Relaxed structures from a DFT study of cyclo[CH2CH2CH2CH2CH2CH2CH2CH] adsorbed on Rh(211)

They can include metastable forms and reference structures, such as a clean host or a free molecule. Learned potentials proposed many of the starting structures, and made any amorphous part.

A slab (C8H15Rh72), relaxed in rev-vdW-DF2 with the first 36 atoms held:
95
Lattice="10.4379 0 0 -2.0876 10.227 0 0 0 27.5" pbc="T T F"
Rh 9.394 0.852 6
Rh 7.307 2.557 6
Rh 5.219 4.261 6
Rh 3.131 5.966 6
Rh 1.044 7.67 6
Rh -1.044 9.375 6
Rh 3.479 0 6.778
Rh 1.392 1.704 6.778
Rh -0.696 3.409 6.778
Rh 7.654 5.114 6.778
Rh 5.567 6.818 6.778
Rh 3.479 8.523 6.778
Rh 5.915 0.852 7.556
Rh 3.827 2.557 7.556
Rh 1.74 4.261 7.556
Rh -0.348 5.966 7.556
Rh 8.002 7.67 7.556
Rh 5.915 9.375 7.556
Rh 0 0 8.334
Rh 8.35 1.704 8.334
Rh 6.263 3.409 8.334
Rh 4.175 5.114 8.334
Rh 2.088 6.818 8.334
Rh 0 8.523 8.334
Rh 2.436 0.852 9.112
Rh 0.348 2.557 9.112
Rh 8.698 4.261 9.112
Rh 6.611 5.966 9.112
Rh 4.523 7.67 9.112
Rh 2.436 9.375 9.112
Rh 6.959 0 9.89
Rh 4.871 1.704 9.89
Rh 2.783 3.409 9.89
Rh 0.696 5.114 9.89
Rh -1.392 6.818 9.89
Rh 6.959 8.523 9.89
Rh 9.383 0.838 10.658
Rh 7.297 2.539 10.653
Rh 5.211 4.246 10.651
Rh 3.119 5.955 10.651
Rh 1.028 7.657 10.653
Rh -1.056 9.361 10.658
Rh 1.373 1.682 11.4
Rh 9.723 3.384 11.396
Rh 7.639 5.09 11.395
Rh 5.548 6.795 11.397
Rh 3.46 8.502 11.396
Rh 1.371 10.203 11.396
Rh 5.902 0.854 12.191
Rh 3.831 2.557 12.178
Rh 1.739 4.265 12.178
Rh -0.343 5.954 12.19
Rh 8.001 7.669 12.176
Rh 5.914 9.373 12.176
Rh 8.346 1.703 13.043
Rh 6.268 3.411 13.03
Rh 4.169 5.105 13.012
Rh 2.088 6.823 13.028
Rh -0.001 8.518 13.043
Rh 8.348 10.224 13.044
Rh 2.428 0.829 13.698
Rh 0.327 2.546 13.699
Rh 8.69 4.252 13.696
Rh 6.604 5.956 13.696
Rh 4.516 7.661 13.698
Rh 2.428 9.363 13.696
Rh 4.866 1.668 14.43
Rh 2.728 3.342 14.427
Rh 0.664 5.104 14.432
Rh 9.002 6.782 14.415
Rh 6.922 8.476 14.418
Rh 4.845 10.176 14.415
H 4.156 5.008 15.618
C 3.499 4.27 16.114
H 1.758 5.556 16.114
H 5.008 2.715 16.177
H 6.155 5.128 16.23
H 4.021 7.012 16.181
C 4.343 3.293 16.897
C 2.406 4.997 16.862
C 6.068 5.195 17.335
C 4.069 6.96 17.291
H 3.726 2.543 17.418
H 1.74 4.298 17.395
H 6.178 7.335 17.363
H 3.917 8.002 17.62
H 7.11 5.179 17.694
C 5.484 6.559 17.739
C 2.908 6.103 17.827
C 5.342 3.952 17.883
H 2.045 6.75 18.053
H 6.08 3.182 18.158
H 4.812 4.209 18.814
H 3.198 5.641 18.785
H 5.521 6.63 18.842

A slab (C8H15Rh72), relaxed in rev-vdW-DF2 with the first 36 atoms held:
95
Lattice="10.4379 0 0 -2.0876 10.227 0 0 0 27.5" pbc="T T F"
Rh 9.394 0.852 6
Rh 7.307 2.557 6
Rh 5.219 4.261 6
Rh 3.131 5.966 6
Rh 1.044 7.67 6
Rh -1.044 9.375 6
Rh 3.479 0 6.778
Rh 1.392 1.704 6.778
Rh -0.696 3.409 6.778
Rh 7.654 5.114 6.778
Rh 5.567 6.818 6.778
Rh 3.479 8.523 6.778
Rh 5.915 0.852 7.556
Rh 3.827 2.557 7.556
Rh 1.74 4.261 7.556
Rh -0.348 5.966 7.556
Rh 8.002 7.67 7.556
Rh 5.915 9.375 7.556
Rh 0 0 8.334
Rh 8.35 1.704 8.334
Rh 6.263 3.409 8.334
Rh 4.175 5.114 8.334
Rh 2.088 6.818 8.334
Rh 0 8.523 8.334
Rh 2.436 0.852 9.112
Rh 0.348 2.557 9.112
Rh 8.698 4.261 9.112
Rh 6.611 5.966 9.112
Rh 4.523 7.67 9.112
Rh 2.436 9.375 9.112
Rh 6.959 0 9.89
Rh 4.871 1.704 9.89
Rh 2.783 3.409 9.89
Rh 0.696 5.114 9.89
Rh -1.392 6.818 9.89
Rh 6.959 8.523 9.89
Rh 9.383 0.836 10.655
Rh 7.298 2.54 10.656
Rh 5.208 4.246 10.654
Rh 3.116 5.952 10.65
Rh 1.032 7.655 10.657
Rh -1.054 9.36 10.656
Rh 1.375 1.679 11.396
Rh 9.728 3.383 11.395
Rh 7.641 5.092 11.392
Rh 5.549 6.797 11.392
Rh 3.457 8.503 11.397
Rh 1.374 10.203 11.401
Rh 5.903 0.863 12.2
Rh 3.841 2.544 12.189
Rh 1.756 4.241 12.203
Rh -0.343 5.959 12.181
Rh 8.004 7.668 12.175
Rh 5.907 9.379 12.178
Rh 8.345 1.705 13.042
Rh 6.266 3.412 13.017
Rh 4.184 5.121 13.012
Rh 2.088 6.81 13.037
Rh -0.002 8.52 13.048
Rh 8.348 10.224 13.044
Rh 2.408 0.835 13.686
Rh 0.327 2.541 13.694
Rh 8.691 4.253 13.694
Rh 6.607 5.959 13.692
Rh 4.517 7.655 13.693
Rh 2.428 9.343 13.693
Rh 2.741 3.424 14.438
Rh 0.654 5.067 14.413
Rh 9.011 6.773 14.417
Rh 6.925 8.479 14.411
Rh 4.851 10.161 14.412
Rh 4.847 1.696 14.516
H 5.345 4.76 15.774
H 4.722 0.715 16.05
C 4.275 2.92 16.14
H 3.174 3.266 16.259
C 5.184 4.039 16.597
C 4.413 1.586 16.818
H 6.176 3.621 16.846
H 2.288 1.256 16.866
C 3.162 1.046 17.51
H 5.293 1.576 17.481
H 3.705 5.353 17.467
H 1.134 10.176 17.6
C 4.604 4.803 17.801
H 5.342 5.571 18.087
H 2.252 3.589 18.21
C 2.965 1.653 18.907
C 2.901 3.188 19.008
C 4.252 3.955 19.035
H 5.077 3.251 19.247
H 2.027 1.234 19.309
H 3.768 1.289 19.573
H 2.37 3.416 19.946
H 4.231 4.64 19.897

A slab (C8H15Rh72), relaxed in rev-vdW-DF2 with the first 36 atoms held:
95
Lattice="10.4379 0 0 -2.0876 10.227 0 0 0 27.5" pbc="T T F"
Rh 9.394 0.852 6
Rh 7.307 2.557 6
Rh 5.219 4.261 6
Rh 3.131 5.966 6
Rh 1.044 7.67 6
Rh -1.044 9.375 6
Rh 3.479 0 6.778
Rh 1.392 1.704 6.778
Rh -0.696 3.409 6.778
Rh 7.654 5.114 6.778
Rh 5.567 6.818 6.778
Rh 3.479 8.523 6.778
Rh 5.915 0.852 7.556
Rh 3.827 2.557 7.556
Rh 1.74 4.261 7.556
Rh -0.348 5.966 7.556
Rh 8.002 7.67 7.556
Rh 5.915 9.375 7.556
Rh 0 0 8.334
Rh 8.35 1.704 8.334
Rh 6.263 3.409 8.334
Rh 4.175 5.114 8.334
Rh 2.088 6.818 8.334
Rh 0 8.523 8.334
Rh 2.436 0.852 9.112
Rh 0.348 2.557 9.112
Rh 8.698 4.261 9.112
Rh 6.611 5.966 9.112
Rh 4.523 7.67 9.112
Rh 2.436 9.375 9.112
Rh 6.959 0 9.89
Rh 4.871 1.704 9.89
Rh 2.783 3.409 9.89
Rh 0.696 5.114 9.89
Rh -1.392 6.818 9.89
Rh 6.959 8.523 9.89
Rh 9.382 0.839 10.658
Rh 7.296 2.543 10.658
Rh 5.21 4.244 10.653
Rh 3.124 5.95 10.653
Rh 1.032 7.658 10.651
Rh -1.061 9.362 10.653
Rh 1.371 1.682 11.397
Rh 9.725 3.388 11.401
Rh 7.636 5.089 11.396
Rh 5.553 6.794 11.396
Rh 3.459 8.496 11.398
Rh 1.374 10.207 11.395
Rh 5.917 0.85 12.175
Rh 3.822 2.557 12.18
Rh 1.745 4.265 12.181
Rh -0.346 5.969 12.179
Rh 8.012 7.655 12.2
Rh 5.916 9.371 12.178
Rh 8.348 1.702 13.044
Rh 6.262 3.408 13.046
Rh 4.178 5.113 13.029
Rh 2.076 6.806 13.025
Rh 0.005 8.533 13.015
Rh -2.087 10.226 13.043
Rh 2.43 0.843 13.696
Rh 0.344 2.539 13.703
Rh 8.681 4.247 13.697
Rh 6.6 5.957 13.695
Rh 4.511 7.659 13.694
Rh 2.429 9.367 13.697
Rh 4.84 1.659 14.415
Rh 2.767 3.362 14.422
Rh 9.011 6.815 14.444
Rh 6.907 8.486 14.416
Rh 4.835 10.182 14.417
Rh 0.63 5.045 14.453
H 2.919 6.68 15.785
H 0.294 7.791 15.781
H 2.983 5.012 16.334
H 2.178 8.697 16.308
C 1.005 5.817 16.354
H -0.989 6.612 16.382
C 0.072 7.002 16.534
C 2.506 5.994 16.55
H 0.642 4.964 16.962
C 2.259 8.921 17.393
H 2.679 9.942 17.424
H 4.241 8.138 17.517
H 0.301 9.774 17.483
C 0.017 7.69 17.927
C 2.963 6.465 17.953
C 3.275 7.97 18.028
C 0.858 8.975 18.004
H -1.03 7.953 18.149
H 3.883 5.919 18.218
H 2.218 6.175 18.709
H 0.317 6.962 18.695
H 3.432 8.253 19.084
H 0.928 9.286 19.062

A slab (C8H15Rh72), relaxed in rev-vdW-DF2 with the first 36 atoms held:
95
Lattice="10.4379 0 0 -2.0876 10.227 0 0 0 27.5" pbc="T T F"
Rh 9.394 0.852 6
Rh 7.307 2.557 6
Rh 5.219 4.261 6
Rh 3.131 5.966 6
Rh 1.044 7.67 6
Rh -1.044 9.375 6
Rh 3.479 0 6.778
Rh 1.392 1.704 6.778
Rh -0.696 3.409 6.778
Rh 7.654 5.114 6.778
Rh 5.567 6.818 6.778
Rh 3.479 8.523 6.778
Rh 5.915 0.852 7.556
Rh 3.827 2.557 7.556
Rh 1.74 4.261 7.556
Rh -0.348 5.966 7.556
Rh 8.002 7.67 7.556
Rh 5.915 9.375 7.556
Rh 0 0 8.334
Rh 8.35 1.704 8.334
Rh 6.263 3.409 8.334
Rh 4.175 5.114 8.334
Rh 2.088 6.818 8.334
Rh 0 8.523 8.334
Rh 2.436 0.852 9.112
Rh 0.348 2.557 9.112
Rh 8.698 4.261 9.112
Rh 6.611 5.966 9.112
Rh 4.523 7.67 9.112
Rh 2.436 9.375 9.112
Rh 6.959 0 9.89
Rh 4.871 1.704 9.89
Rh 2.783 3.409 9.89
Rh 0.696 5.114 9.89
Rh -1.392 6.818 9.89
Rh 6.959 8.523 9.89
Rh 5.203 4.247 10.65
Rh 9.386 0.835 10.656
Rh 7.295 2.542 10.654
Rh 3.119 5.951 10.657
Rh 1.033 7.655 10.656
Rh -1.055 9.359 10.655
Rh 1.378 1.678 11.395
Rh 9.729 3.388 11.391
Rh 7.636 5.092 11.392
Rh 5.544 6.799 11.397
Rh 3.462 8.499 11.401
Rh 1.376 10.202 11.396
Rh 5.927 0.84 12.191
Rh 3.843 2.536 12.203
Rh 1.744 4.256 12.181
Rh -0.346 5.963 12.175
Rh 7.994 7.675 12.178
Rh 5.901 9.386 12.202
Rh 10.433 0.001 13.042
Rh 8.354 1.708 13.013
Rh 6.27 3.416 13.011
Rh 4.175 5.106 13.037
Rh 2.086 6.816 13.049
Rh -0.002 8.519 13.043
Rh 2.414 0.836 13.694
Rh 0.34 2.548 13.693
Rh 8.695 4.255 13.691
Rh 6.604 5.95 13.693
Rh 4.516 7.637 13.693
Rh 2.408 9.359 13.686
Rh 4.824 1.718 14.443
Rh 2.741 3.363 14.413
Rh 0.66 5.068 14.417
Rh 9.012 6.775 14.411
Rh 6.941 8.455 14.412
Rh 4.848 10.218 14.518
H 7.465 3.013 15.627
H 4.691 9.229 15.991
C 6.394 1.222 16.157
H 5.297 1.561 16.29
C 7.315 2.369 16.516
H 8.315 1.985 16.773
C 4.475 10.106 16.811
H 3.511 9.713 17.178
H 5.872 3.789 17.255
H 8.634 0.075 17.438
C 6.752 3.246 17.643
C 5.608 9.868 17.818
H 7.509 4.013 17.886
H 5.778 8.779 17.856
H 5.482 1.85 18.716
C 6.362 2.489 18.916
C 7.413 0.123 19.248
H 8.47 2.017 19.207
C 7.486 1.631 19.529
H 4.334 9.976 19.562
H 6.02 3.23 19.655
H 6.057 9.848 19.904
H 7.465 1.751 20.624

A slab (C8H15Rh72), relaxed in rev-vdW-DF2 with the first 36 atoms held:
95
Lattice="10.4379 0 0 -2.0876 10.227 0 0 0 27.5" pbc="T T F"
Rh 9.394 0.852 6
Rh 7.307 2.557 6
Rh 5.219 4.261 6
Rh 3.131 5.966 6
Rh 1.044 7.67 6
Rh -1.044 9.375 6
Rh 3.479 0 6.778
Rh 1.392 1.704 6.778
Rh -0.696 3.409 6.778
Rh 7.654 5.114 6.778
Rh 5.567 6.818 6.778
Rh 3.479 8.523 6.778
Rh 5.915 0.852 7.556
Rh 3.827 2.557 7.556
Rh 1.74 4.261 7.556
Rh -0.348 5.966 7.556
Rh 8.002 7.67 7.556
Rh 5.915 9.375 7.556
Rh 0 0 8.334
Rh 8.35 1.704 8.334
Rh 6.263 3.409 8.334
Rh 4.175 5.114 8.334
Rh 2.088 6.818 8.334
Rh 0 8.523 8.334
Rh 2.436 0.852 9.112
Rh 0.348 2.557 9.112
Rh 8.698 4.261 9.112
Rh 6.611 5.966 9.112
Rh 4.523 7.67 9.112
Rh 2.436 9.375 9.112
Rh 6.959 0 9.89
Rh 4.871 1.704 9.89
Rh 2.783 3.409 9.89
Rh 0.696 5.114 9.89
Rh -1.392 6.818 9.89
Rh 6.959 8.523 9.89
Rh 9.381 0.838 10.657
Rh 7.293 2.543 10.656
Rh 5.206 4.243 10.655
Rh 3.121 5.951 10.655
Rh 1.031 7.662 10.651
Rh -1.06 9.363 10.656
Rh 1.369 1.685 11.4
Rh 9.723 3.387 11.397
Rh 7.634 5.092 11.396
Rh 5.553 6.796 11.394
Rh 3.46 8.499 11.397
Rh 1.371 10.214 11.395
Rh 5.91 0.856 12.176
Rh 3.8 2.573 12.206
Rh 1.739 4.268 12.187
Rh -0.339 5.96 12.18
Rh 8.016 7.655 12.209
Rh 5.921 9.371 12.182
Rh -0.001 0.003 13.046
Rh 8.346 1.701 13.043
Rh 6.255 3.409 13.047
Rh 4.177 5.124 13.03
Rh 2.085 6.813 13.028
Rh 0.008 8.534 13.024
Rh 2.427 0.839 13.696
Rh 0.333 2.556 13.698
Rh 8.664 4.233 13.683
Rh 6.59 5.959 13.695
Rh 4.516 7.667 13.694
Rh 2.427 9.371 13.691
Rh 4.846 1.648 14.415
Rh 2.773 3.384 14.437
Rh 9.016 6.803 14.432
Rh 6.912 8.483 14.421
Rh 4.831 10.188 14.415
Rh 0.6 5.114 14.477
H 2.822 6.489 15.719
H 2.007 4.227 16
H -0.904 6.708 16.188
C 0.014 5.982 16.293
H 0.962 7.895 16.396
H 9.479 4.044 16.577
H 3.336 3.24 16.838
C 2.566 6.564 16.797
C 1.071 6.921 16.903
C 2.531 3.981 17.001
C -0.567 4.867 17.203
H 3.127 7.439 17.169
H 1.014 2.482 17.322
H 4.202 5.309 17.335
C 3.111 5.314 17.496
H 8.977 5.291 17.698
C 1.444 3.341 17.866
H 0.811 7.097 17.967
C 0.325 4.286 18.307
H 2.959 5.388 18.588
H 1.928 2.929 18.77
H 0.743 5.103 18.917
H -0.336 3.722 18.986
